Relaxed surfaces of V3SiC2 (P63/mmc)

Miller indices refer to the conventional cell with roughly a = 2.9 Å, c = 17.0 Å. A slab's termination, or an adsorbate's site, needn't be the most stable one. Unless it was free, the lattice is the bulk crystal's, which may come from another functional.

A (10-10) slab (12 C, 6 Si and 18 V atoms), relaxed in RPBE:
36
Lattice="2.9485 0 0 0 17.1471 0 0 0 24.7738" pbc="T T F"
Si 0 4.287 7.441
V 1.474 2.417 8.372
V 1.474 6.157 8.372
C 0 1.245 8.977
C 0 7.329 8.977
V 1.474 0.166 9.982
Si 1.474 4.287 9.962
V 1.474 8.408 9.982
C 0 9.769 10.563
C 0 15.951 10.563
V 0 2.415 10.801
V 0 6.158 10.801
V 1.474 10.797 11.435
V 1.474 14.924 11.435
C 1.474 1.27 11.624
C 1.474 7.303 11.624
Si 0 12.86 12.097
V 0 0 12.387
V 0 8.574 12.387
Si 0 4.287 12.677
C 1.474 9.844 13.15
C 1.474 15.877 13.15
V 1.474 2.223 13.339
V 1.474 6.351 13.339
V 0 10.989 13.972
V 0 14.732 13.972
C 0 1.196 14.211
C 0 7.378 14.211
V 1.474 8.739 14.791
Si 1.474 12.86 14.812
V 1.474 16.982 14.791
C 0 9.818 15.797
C 0 15.902 15.797
V 1.474 10.99 16.402
V 1.474 14.73 16.402
Si 0 12.86 17.333

A (10-10) slab with H added as an adsorbate (24 C, 1 H, 12 Si and 36 V atoms), relaxed in RPBE with the first 56 atoms held:
73
Lattice="5.8969 0 0 0 17.1471 0 0 0 24.7738" pbc="T T F"
Si 0 4.287 6.191
Si 2.948 4.287 6.191
V 1.474 2.417 7.122
V 4.423 2.417 7.122
V 1.474 6.157 7.122
V 4.423 6.157 7.122
C 0 1.245 7.727
C 2.948 1.245 7.727
C 0 7.329 7.727
C 2.948 7.329 7.727
V 1.474 0.166 8.732
V 4.423 0.166 8.732
Si 1.474 4.287 8.712
Si 4.423 4.287 8.712
V 1.474 8.408 8.732
V 4.423 8.408 8.732
C 0 9.769 9.313
C 2.948 9.769 9.313
C 0 15.951 9.313
C 2.948 15.951 9.313
V 0 2.415 9.551
V 2.948 2.415 9.551
V 0 6.158 9.551
V 2.948 6.158 9.551
V 1.474 10.797 10.185
V 4.423 10.797 10.185
V 1.474 14.924 10.185
V 4.423 14.924 10.185
C 1.474 1.27 10.374
C 4.423 1.27 10.374
C 1.474 7.303 10.374
C 4.423 7.303 10.374
Si 0 12.86 10.847
Si 2.948 12.86 10.847
V 0 0 11.137
V 2.948 0 11.137
V 0 8.574 11.137
V 2.948 8.574 11.137
Si 0 4.287 11.427
Si 2.948 4.287 11.427
C 1.474 9.844 11.9
C 4.423 9.844 11.9
C 1.474 15.877 11.9
C 4.423 15.877 11.9
V 1.474 2.223 12.089
V 4.423 2.223 12.089
V 1.474 6.351 12.089
V 4.423 6.351 12.089
V 0 10.989 12.722
V 2.948 10.989 12.722
V 0 14.732 12.722
V 2.948 14.732 12.722
C 0 1.196 12.961
C 2.948 1.196 12.961
C 0 7.378 12.961
C 2.948 7.378 12.961
Si 1.481 12.86 13.525
Si 4.416 12.86 13.525
V 1.475 8.753 13.551
V 4.422 8.753 13.551
V 1.475 16.968 13.551
V 4.422 16.968 13.551
C 0 9.865 14.537
C 0 15.856 14.537
C 2.948 9.85 14.566
C 2.948 15.871 14.566
V 1.471 11.052 15.143
V 4.426 11.052 15.143
V 1.471 14.669 15.143
V 4.426 14.669 15.143
Si 2.948 12.86 16.094
Si 0 12.86 16.483
H 0 12.86 17.995

A (10-10) slab with H added as an adsorbate (24 C, 1 H, 12 Si and 36 V atoms), relaxed in RPBE with the first 56 atoms held:
73
Lattice="5.8969 0 0 0 17.1471 0 0 0 24.7738" pbc="T T F"
Si 0 4.287 6.191
Si 2.948 4.287 6.191
V 1.474 2.417 7.122
V 4.423 2.417 7.122
V 1.474 6.157 7.122
V 4.423 6.157 7.122
C 0 1.245 7.727
C 2.948 1.245 7.727
C 0 7.329 7.727
C 2.948 7.329 7.727
V 1.474 0.166 8.732
V 4.423 0.166 8.732
Si 1.474 4.287 8.712
Si 4.423 4.287 8.712
V 1.474 8.408 8.732
V 4.423 8.408 8.732
C 0 9.769 9.313
C 2.948 9.769 9.313
C 0 15.951 9.313
C 2.948 15.951 9.313
V 0 2.415 9.551
V 2.948 2.415 9.551
V 0 6.158 9.551
V 2.948 6.158 9.551
V 1.474 10.797 10.185
V 4.423 10.797 10.185
V 1.474 14.924 10.185
V 4.423 14.924 10.185
C 1.474 1.27 10.374
C 4.423 1.27 10.374
C 1.474 7.303 10.374
C 4.423 7.303 10.374
Si 0 12.86 10.847
Si 2.948 12.86 10.847
V 0 0 11.137
V 2.948 0 11.137
V 0 8.574 11.137
V 2.948 8.574 11.137
Si 0 4.287 11.427
Si 2.948 4.287 11.427
C 1.474 9.844 11.9
C 4.423 9.844 11.9
C 1.474 15.877 11.9
C 4.423 15.877 11.9
V 1.474 2.223 12.089
V 4.423 2.223 12.089
V 1.474 6.351 12.089
V 4.423 6.351 12.089
V 0 10.989 12.722
V 2.948 10.989 12.722
V 0 14.732 12.722
V 2.948 14.732 12.722
C 0 1.196 12.961
C 2.948 1.196 12.961
C 0 7.378 12.961
C 2.948 7.378 12.961
V 1.474 8.736 13.546
V 4.423 8.733 13.535
Si 4.423 12.867 13.544
V 1.474 16.982 13.543
V 4.423 16.987 13.54
Si 1.474 12.846 13.582
C 2.95 9.806 14.538
C 5.896 9.806 14.538
C 2.954 15.911 14.548
C 5.891 15.911 14.548
V 4.423 10.999 15.131
V 4.423 14.743 15.143
V 1.474 10.952 15.221
V 1.474 14.735 15.153
Si 0.011 12.858 16.007
Si 2.937 12.858 16.007
H 1.474 11.594 16.853

A (10-10) slab with OH added as an adsorbate (24 C, 1 H, 1 O, 12 Si and 36 V atoms), relaxed in RPBE with the first 56 atoms held:
74
Lattice="5.8969 0 0 0 17.1471 0 0 0 24.7738" pbc="T T F"
Si 0 4.287 6.191
Si 2.948 4.287 6.191
V 1.474 2.417 7.122
V 4.423 2.417 7.122
V 1.474 6.157 7.122
V 4.423 6.157 7.122
C 0 1.245 7.727
C 2.948 1.245 7.727
C 0 7.329 7.727
C 2.948 7.329 7.727
V 1.474 0.166 8.732
V 4.423 0.166 8.732
Si 1.474 4.287 8.712
Si 4.423 4.287 8.712
V 1.474 8.408 8.732
V 4.423 8.408 8.732
C 0 9.769 9.313
C 2.948 9.769 9.313
C 0 15.951 9.313
C 2.948 15.951 9.313
V 0 2.415 9.551
V 2.948 2.415 9.551
V 0 6.158 9.551
V 2.948 6.158 9.551
V 1.474 10.797 10.185
V 4.423 10.797 10.185
V 1.474 14.924 10.185
V 4.423 14.924 10.185
C 1.474 1.27 10.374
C 4.423 1.27 10.374
C 1.474 7.303 10.374
C 4.423 7.303 10.374
Si 0 12.86 10.847
Si 2.948 12.86 10.847
V 0 0 11.137
V 2.948 0 11.137
V 0 8.574 11.137
V 2.948 8.574 11.137
Si 0 4.287 11.427
Si 2.948 4.287 11.427
C 1.474 9.844 11.9
C 4.423 9.844 11.9
C 1.474 15.877 11.9
C 4.423 15.877 11.9
V 1.474 2.223 12.089
V 4.423 2.223 12.089
V 1.474 6.351 12.089
V 4.423 6.351 12.089
V 0 10.989 12.722
V 2.948 10.989 12.722
V 0 14.732 12.722
V 2.948 14.732 12.722
C 0 1.196 12.961
C 2.948 1.196 12.961
C 0 7.378 12.961
C 2.948 7.378 12.961
Si 1.479 12.86 13.528
Si 4.419 12.86 13.519
V 1.475 8.751 13.55
V 4.422 8.751 13.55
V 1.475 16.97 13.55
V 4.422 16.969 13.55
C 5.896 9.857 14.541
C 5.896 15.864 14.541
C 2.948 9.847 14.56
C 2.948 15.873 14.56
V 1.47 11.044 15.141
V 4.425 11.05 15.137
V 1.47 14.676 15.141
V 4.425 14.67 15.137
Si 2.942 12.86 16.072
Si 5.889 12.86 16.471
O 5.766 12.86 18.171
H 0.716 12.86 18.642

A (10-10) slab with OH added as an adsorbate (24 C, 1 H, 1 O, 12 Si and 36 V atoms), relaxed in RPBE with the first 56 atoms held:
74
Lattice="5.8969 0 0 0 17.1471 0 0 0 24.7738" pbc="T T F"
Si 0 4.287 6.191
Si 2.948 4.287 6.191
V 1.474 2.417 7.122
V 4.423 2.417 7.122
V 1.474 6.157 7.122
V 4.423 6.157 7.122
C 0 1.245 7.727
C 2.948 1.245 7.727
C 0 7.329 7.727
C 2.948 7.329 7.727
V 1.474 0.166 8.732
V 4.423 0.166 8.732
Si 1.474 4.287 8.712
Si 4.423 4.287 8.712
V 1.474 8.408 8.732
V 4.423 8.408 8.732
C 0 9.769 9.313
C 2.948 9.769 9.313
C 0 15.951 9.313
C 2.948 15.951 9.313
V 0 2.415 9.551
V 2.948 2.415 9.551
V 0 6.158 9.551
V 2.948 6.158 9.551
V 1.474 10.797 10.185
V 4.423 10.797 10.185
V 1.474 14.924 10.185
V 4.423 14.924 10.185
C 1.474 1.27 10.374
C 4.423 1.27 10.374
C 1.474 7.303 10.374
C 4.423 7.303 10.374
Si 0 12.86 10.847
Si 2.948 12.86 10.847
V 0 0 11.137
V 2.948 0 11.137
V 0 8.574 11.137
V 2.948 8.574 11.137
Si 0 4.287 11.427
Si 2.948 4.287 11.427
C 1.474 9.844 11.9
C 4.423 9.844 11.9
C 1.474 15.877 11.9
C 4.423 15.877 11.9
V 1.474 2.223 12.089
V 4.423 2.223 12.089
V 1.474 6.351 12.089
V 4.423 6.351 12.089
V 0 10.989 12.722
V 2.948 10.989 12.722
V 0 14.732 12.722
V 2.948 14.732 12.722
C 0 1.196 12.961
C 2.948 1.196 12.961
C 0 7.378 12.961
C 2.948 7.378 12.961
V 1.475 8.731 13.532
V 4.421 8.749 13.538
Si 4.422 12.85 13.493
V 1.474 16.994 13.535
V 4.422 16.972 13.545
Si 1.477 12.834 13.669
C 2.964 9.823 14.525
C 5.868 9.81 14.545
C 2.974 15.902 14.542
C 5.871 15.902 14.544
V 4.409 11.065 15.119
V 4.421 14.638 15.116
V 1.476 14.82 15.153
V 1.457 10.609 15.538
Si 0.239 12.84 16.007
Si 2.702 12.837 16.029
O 1.452 9.771 17.144
H 0.717 9.232 17.474

A (10-10) slab (24 C, 12 Si and 36 V atoms), relaxed in RPBE with the first 56 atoms held:
72
Lattice="5.8969 0 0 0 17.1471 0 0 0 24.7738" pbc="T T F"
Si 0 4.287 6.191
Si 2.948 4.287 6.191
V 1.474 2.417 7.122
V 4.423 2.417 7.122
V 1.474 6.157 7.122
V 4.423 6.157 7.122
C 0 1.245 7.727
C 2.948 1.245 7.727
C 0 7.329 7.727
C 2.948 7.329 7.727
V 1.474 0.166 8.732
V 4.423 0.166 8.732
Si 1.474 4.287 8.712
Si 4.423 4.287 8.712
V 1.474 8.408 8.732
V 4.423 8.408 8.732
C 0 9.769 9.313
C 2.948 9.769 9.313
C 0 15.951 9.313
C 2.948 15.951 9.313
V 0 2.415 9.551
V 2.948 2.415 9.551
V 0 6.158 9.551
V 2.948 6.158 9.551
V 1.474 10.797 10.185
V 4.423 10.797 10.185
V 1.474 14.924 10.185
V 4.423 14.924 10.185
C 1.474 1.27 10.374
C 4.423 1.27 10.374
C 1.474 7.303 10.374
C 4.423 7.303 10.374
Si 0 12.86 10.847
Si 2.948 12.86 10.847
V 0 0 11.137
V 2.948 0 11.137
V 0 8.574 11.137
V 2.948 8.574 11.137
Si 0 4.287 11.427
Si 2.948 4.287 11.427
C 1.474 9.844 11.9
C 4.423 9.844 11.9
C 1.474 15.877 11.9
C 4.423 15.877 11.9
V 1.474 2.223 12.089
V 4.423 2.223 12.089
V 1.474 6.351 12.089
V 4.423 6.351 12.089
V 0 10.989 12.722
V 2.948 10.989 12.722
V 0 14.732 12.722
V 2.948 14.732 12.722
C 0 1.196 12.961
C 2.948 1.196 12.961
C 0 7.378 12.961
C 2.948 7.378 12.961
V 1.474 8.74 13.542
V 4.423 8.74 13.542
V 1.474 16.981 13.542
V 4.423 16.981 13.542
Si 1.474 12.86 13.562
Si 4.423 12.86 13.563
C 0 9.818 14.547
C 2.949 9.818 14.547
C 0 15.902 14.547
C 2.949 15.902 14.547
V 1.475 10.992 15.152
V 4.423 10.992 15.152
V 1.475 14.729 15.152
V 4.423 14.729 15.152
Si -0.001 12.86 16.084
Si 2.949 12.86 16.082

A (10-10) slab (20 C, 10 Si and 30 V atoms), relaxed in r2SCAN:
60
Lattice="2.9214 0 0 0 16.9503 0 0 0 29.7399" pbc="T T F"
Si 0 4.238 7.425
V 1.461 2.352 8.333
V 1.461 6.123 8.333
C 0 1.178 8.923
C 0 7.298 8.923
Si 1.461 4.238 9.846
V 1.461 0.098 9.933
V 1.461 8.377 9.933
C 0 9.696 10.568
C 0 15.73 10.568
V 0 2.348 10.729
V 0 6.127 10.729
C 1.461 1.222 11.522
C 1.461 7.253 11.522
V 1.461 10.695 11.463
V 1.461 14.73 11.463
Si 0 12.713 12.113
V 0 0.023 12.386
Si 0 4.238 12.367
V 0 8.452 12.386
C 1.461 9.709 13.149
C 1.461 15.716 13.149
V 1.461 2.308 13.216
V 1.461 6.167 13.216
V 0 10.809 14.01
V 0 14.616 14.01
C 0 1.23 14.052
C 0 7.245 14.052
Si 1.461 12.713 14.811
V 1.461 0 14.87
Si 1.461 4.238 14.929
V 1.461 8.475 14.87
V 0 2.334 15.73
V 0 6.141 15.73
C 0 9.705 15.688
C 0 15.721 15.688
V 1.461 10.783 16.524
V 1.461 14.642 16.524
C 1.461 1.234 16.591
C 1.461 7.241 16.591
V 0 8.498 17.354
Si 0 12.713 17.373
V 0 16.927 17.354
Si 0 4.238 17.627
C 1.461 9.697 18.218
C 1.461 15.728 18.218
V 1.461 2.22 18.277
V 1.461 6.255 18.277
V 0 10.824 19.011
V 0 14.602 19.011
C 0 1.221 19.172
C 0 7.255 19.172
V 1.461 8.573 19.807
V 1.461 16.852 19.807
Si 1.461 12.713 19.893
C 0 9.653 20.817
C 0 15.773 20.817
V 1.461 10.827 21.407
V 1.461 14.598 21.407
Si 0 12.713 22.315

A (10-10) slab with Si2 beyond the crystal's formula (32 C, 18 Si and 48 V atoms), relaxed in r2SCAN:
98
Lattice="5.8427 0 0 0 16.9503 0 0 0 27.2099" pbc="T T F"
Si 0.178 4.238 7.321
Si 2.744 4.238 7.316
V 1.462 2.325 8.279
V 4.382 2.463 8.29
V 4.382 6.012 8.29
V 1.462 6.15 8.279
C 2.943 1.268 8.918
C 5.822 1.269 8.921
C 2.943 7.208 8.918
C 5.822 7.206 8.921
Si 1.46 4.238 9.774
V 1.46 0.209 9.94
V 4.383 0.235 9.928
Si 4.384 4.238 9.874
V 4.383 8.241 9.928
V 1.46 8.266 9.94
Si 1.463 12.713 10.109
C 2.923 9.569 10.53
C 5.842 9.572 10.523
C 2.923 15.857 10.53
C 5.842 15.853 10.523
V 0.005 2.433 10.764
V 2.917 2.429 10.759
V 0.005 6.042 10.764
V 2.917 6.046 10.759
V 1.461 10.617 11.329
V 1.461 14.808 11.329
V 4.383 10.577 11.381
V 4.383 14.848 11.381
C 1.461 1.311 11.567
C 4.382 1.319 11.565
C 1.461 7.165 11.567
C 4.382 7.156 11.565
Si 3.031 12.713 11.976
Si 5.737 12.713 11.976
V 0.003 0.087 12.386
V 2.918 0.086 12.39
V 0.003 8.388 12.386
V 2.918 8.389 12.39
Si 0.002 4.238 12.502
Si 2.919 4.238 12.468
C 1.462 9.691 13.113
C 4.382 9.692 13.096
C 1.462 15.734 13.113
C 4.382 15.733 13.096
V 1.454 2.35 13.299
V 4.387 2.351 13.298
V 1.454 6.125 13.299
V 4.387 6.124 13.298
V 0.006 10.825 13.911
V 2.916 10.826 13.912
V 0.006 14.6 13.911
V 2.916 14.6 13.912
C 2.922 1.217 14.114
C 5.842 1.216 14.097
C 2.922 7.258 14.114
C 5.842 7.259 14.097
Si 1.459 12.713 14.707
Si 4.385 12.713 14.742
V 1.458 8.562 14.824
V 4.385 8.561 14.82
V 1.458 16.864 14.824
V 4.385 16.864 14.82
Si 1.567 4.238 15.234
Si 4.273 4.238 15.234
C 0 9.786 15.643
C 2.921 9.794 15.645
C 0 15.64 15.643
C 2.921 15.631 15.645
V 2.921 2.102 15.829
V 2.921 6.373 15.829
V 5.842 2.142 15.88
V 5.842 6.333 15.88
V 1.456 10.908 16.446
V 1.456 14.518 16.446
V 4.387 10.904 16.451
V 4.387 14.521 16.451
C 1.462 1.097 16.687
C 4.381 1.093 16.68
C 1.462 7.378 16.687
C 4.381 7.382 16.68
Si 5.841 4.238 17.101
V 0 8.684 17.27
V 2.92 8.71 17.282
Si 2.92 12.713 17.336
V 0 16.741 17.27
V 2.92 16.716 17.282
Si 0.001 12.713 17.436
C 1.482 9.745 18.289
C 4.36 9.743 18.292
C 1.482 15.681 18.289
C 4.36 15.683 18.292
V 5.842 10.8 18.931
V 2.922 10.938 18.919
V 2.922 14.487 18.919
V 5.842 14.626 18.931
Si 1.283 12.713 19.889
Si 4.56 12.713 19.894

A (10-10) slab with Si2 beyond the crystal's formula (16 C, 10 Si and 24 V atoms), relaxed in r2SCAN:
50
Lattice="2.9214 0 0 0 16.9503 0 0 0 27.2099" pbc="T T F"
Si 0 4.238 7.268
V 1.461 2.439 8.28
V 1.461 6.036 8.28
C 0 1.307 8.915
C 0 7.168 8.915
V 1.461 0.263 9.925
Si 1.461 4.238 9.854
V 1.461 8.212 9.925
Si 1.461 12.713 10.029
C 0 9.535 10.503
C 0 15.89 10.503
V 0 2.448 10.789
V 0 6.027 10.789
V 1.461 10.567 11.316
V 1.461 14.858 11.316
C 1.461 1.332 11.577
C 1.461 7.143 11.577
Si 0 12.713 12.012
V 0 0.101 12.39
V 0 8.374 12.39
Si 0 4.238 12.518
C 1.461 9.676 13.095
C 1.461 15.75 13.095
V 1.461 2.346 13.334
V 1.461 6.129 13.334
V 0 10.821 13.876
V 0 14.604 13.876
C 0 1.2 14.115
C 0 7.275 14.115
Si 1.461 12.713 14.692
V 1.461 8.576 14.82
V 1.461 16.849 14.82
Si 1.461 4.238 15.198
C 0 9.807 15.633
C 0 15.618 15.633
V 0 2.092 15.894
V 0 6.383 15.894
V 1.461 10.924 16.421
V 1.461 14.502 16.421
C 1.461 1.06 16.706
C 1.461 7.415 16.706
Si 0 4.238 17.181
V 0 8.739 17.285
V 0 16.687 17.285
Si 0 12.713 17.356
C 1.461 9.783 18.295
C 1.461 15.643 18.295
V 0 10.914 18.93
V 0 14.511 18.93
Si 1.461 12.713 19.942
